Relaxed structures: R-3m BaSiF6(10-10) on I4/mmm Sr4P2O(001)

1 cell of BaSiF6(10-10) on 2 of Sr4P2O(001), with [1-210] along [1-10]; the film is strained by −2.2% and −4.9% in the plane and +4.2% along its normal. The learned potential PET-MAD placed the film on the substrate, for up to three pairs of terminations. DFT then relaxed up to 6 Å on each side of the interface, with the rest of the substrate held and the rest of the film rigid, and the same atoms of each slab alone.

The interface (9 Ba, 54 F, 6 O, 12 P, 9 Si and 24 Sr atoms), relaxed in r2SCAN+rVV10:
114
Lattice="4.796 4.796 0 -4.796 4.796 0 0 0 57.6" pbc="T T F"
Sr 0.003 0.01 6.946
Sr 0.003 4.806 6.946
P 2.391 2.393 7.512
P 2.391 7.189 7.512
O -0.001 4.795 9.539
O 4.795 4.795 9.539
Sr -0.003 2.398 9.659
Sr -2.399 4.796 9.655
Sr 2.397 4.796 9.655
Sr -0.003 7.194 9.659
P -2.398 2.398 11.866
P 2.398 2.398 11.866
Sr 0 0 12.503
Sr 0 4.796 12.503
Sr -2.398 2.398 14.894
Sr 2.398 2.398 14.894
P 0 0 15.53
P 0 4.796 15.53
O -2.398 2.398 17.685
Sr 0 2.398 17.685
O 2.398 2.398 17.685
Sr -2.398 4.796 17.685
Sr 2.398 4.796 17.685
Sr 0 7.194 17.685
P 0 0 19.84
P 0 4.796 19.84
Sr -2.398 2.398 20.476
Sr 2.398 2.398 20.476
Sr 0 0 22.868
Sr 0 4.796 22.868
P -2.398 2.398 23.504
P 2.398 2.398 23.504
Sr 0.117 2.393 25.584
O -0.004 0.006 25.716
Sr -2.406 4.681 25.739
Sr 2.402 4.9 25.682
O 0.001 4.787 25.846
Sr -0.134 7.199 25.778
P 2.323 2.392 27.752
P -2.378 2.381 27.966
Sr 0.09 4.63 28.349
Sr -0.013 0.23 28.402
F 0.245 8.553 30.467
F -0.187 1.282 30.808
F 2.911 4.554 31.275
Ba 2.197 7.12 31.538
Si 4.496 4.7 31.792
F -3.462 4.88 32.238
F 0.998 3.145 32.518
F -0.355 8.061 32.665
F 0.526 5.493 32.891
F -0.787 0.838 33.101
F -1.157 3.867 33.165
Si 0.412 4.046 33.785
Ba -2.035 6.439 33.903
F 1.983 4.251 34.394
F 0.288 2.625 34.708
F 1.883 7.307 34.664
F -0.223 4.902 35.097
F -3.496 4.75 35.292
F -0.341 7.889 35.337
Ba 3.596 5.634 36.001
Si 1.194 8.021 36.018
F -2.066 3.395 36.723
F 1.106 6.493 36.73
F -2.076 6.536 36.801
F 0.488 8.721 37.385
F 0.478 2.27 37.462
F 2.101 3.967 37.458
Si 2.004 2.432 38.166
Ba -0.394 4.83 38.166
F -2.891 5.693 38.874
F 3.52 5.737 38.945
F -1.266 7.392 38.867
F 1.288 3.125 39.529
F -1.895 3.167 39.602
F 1.277 6.267 39.607
Si 2.803 6.429 40.31
Ba 0.406 8.827 40.311
F -0.467 1.796 41.012
F 2.704 4.894 41.018
F -0.477 4.938 41.09
F 2.087 7.122 41.673
F -1.096 7.164 41.746
F -2.72 5.468 41.751
Ba 1.205 3.231 42.455
Si -1.194 5.63 42.454
F -1.292 4.095 43.162
F 0.332 5.793 43.156
F 0.322 8.934 43.234
F -1.91 6.323 43.818
F -0.297 1.569 43.891
F 2.875 4.668 43.895
Si 4.399 4.832 44.6
Ba 1.999 7.24 44.609
F -3.669 4.983 45.309
F -0.512 8.098 45.315
F 1.142 3.266 45.467
F 0.577 5.518 46.019
F 3.681 5.54 45.96
F -1.102 3.848 46.057
Si 0.416 4.019 46.787
Ba -1.953 6.395 46.78
F 0.286 2.502 47.548
F 1.948 4.155 47.517
F 1.786 7.408 47.66
F -0.297 4.767 48.082
F -3.541 4.854 48.337
F -0.442 7.954 48.383
Ba 3.495 5.737 48.906
Si 1.131 8.099 49.095
F -2.125 3.444 49.726
F 1.016 6.572 49.768
F 0.384 8.874 50.382

The strained slab of R-3m BaSiF6(10-10) alone (9 Ba, 54 F and 9 Si atoms), relaxed in r2SCAN+rVV10:
72
Lattice="4.796 4.796 0 -4.796 4.796 0 0 0 33.6" pbc="T T F"
F 0.526 8.777 6.807
F -0.094 1.486 7.432
F 3.038 4.62 7.474
Si 4.581 4.756 8.097
Ba 2.218 7.122 8.264
F -3.445 4.902 8.812
F -0.346 8.008 8.859
F 1.207 3.3 9.066
F 3.925 5.442 9.536
F -1.038 3.915 9.632
F 0.625 5.564 9.6
Si 0.493 4.048 10.359
Ba -1.932 6.466 10.369
F 0.333 2.549 11.126
F 2.011 4.213 11.089
F 2.027 7.319 11.147
F -0.23 4.802 11.684
F -3.365 4.757 11.8
F -0.211 7.872 11.806
Ba 3.713 5.616 12.509
Si 1.314 8.023 12.508
F -1.958 3.391 13.208
F 1.214 6.489 13.214
F -1.968 6.532 13.286
F 0.586 2.267 13.947
F 2.209 3.963 13.943
F 0.596 8.717 13.87
Si 2.112 2.429 14.65
Ba -0.286 4.826 14.651
F -2.783 5.69 15.359
F 3.628 5.733 15.43
F -1.158 7.388 15.352
F 1.396 3.122 16.014
F -1.787 3.164 16.087
F 1.385 6.263 16.091
Si 2.911 6.425 16.794
Ba 0.514 8.823 16.795
F -0.359 1.793 17.496
F 2.812 4.89 17.503
F -0.369 4.934 17.574
F -2.612 5.464 18.235
F 2.195 7.118 18.158
F -0.988 7.16 18.231
Ba 1.313 3.228 18.94
Si -1.086 5.626 18.939
F -1.184 4.091 19.647
F 0.44 5.789 19.641
F 0.43 8.931 19.718
F -1.802 6.319 20.302
F -0.189 1.565 20.375
F 2.983 4.665 20.38
Si 4.507 4.829 21.084
Ba 2.107 7.236 21.094
F -3.561 4.979 21.794
F -0.404 8.095 21.8
F 1.249 3.262 21.952
F 3.789 5.536 22.445
F -0.994 3.845 22.542
F 0.685 5.514 22.503
Si 0.524 4.016 23.271
Ba -1.845 6.391 23.265
F 0.394 2.498 24.033
F 2.056 4.151 24.002
F 1.893 7.405 24.145
F -0.19 4.763 24.567
F -3.433 4.851 24.821
F -0.334 7.95 24.867
Ba 3.603 5.733 25.391
Si 1.239 8.095 25.579
F -2.017 3.44 26.211
F 1.124 6.569 26.253
F 0.492 8.87 26.867
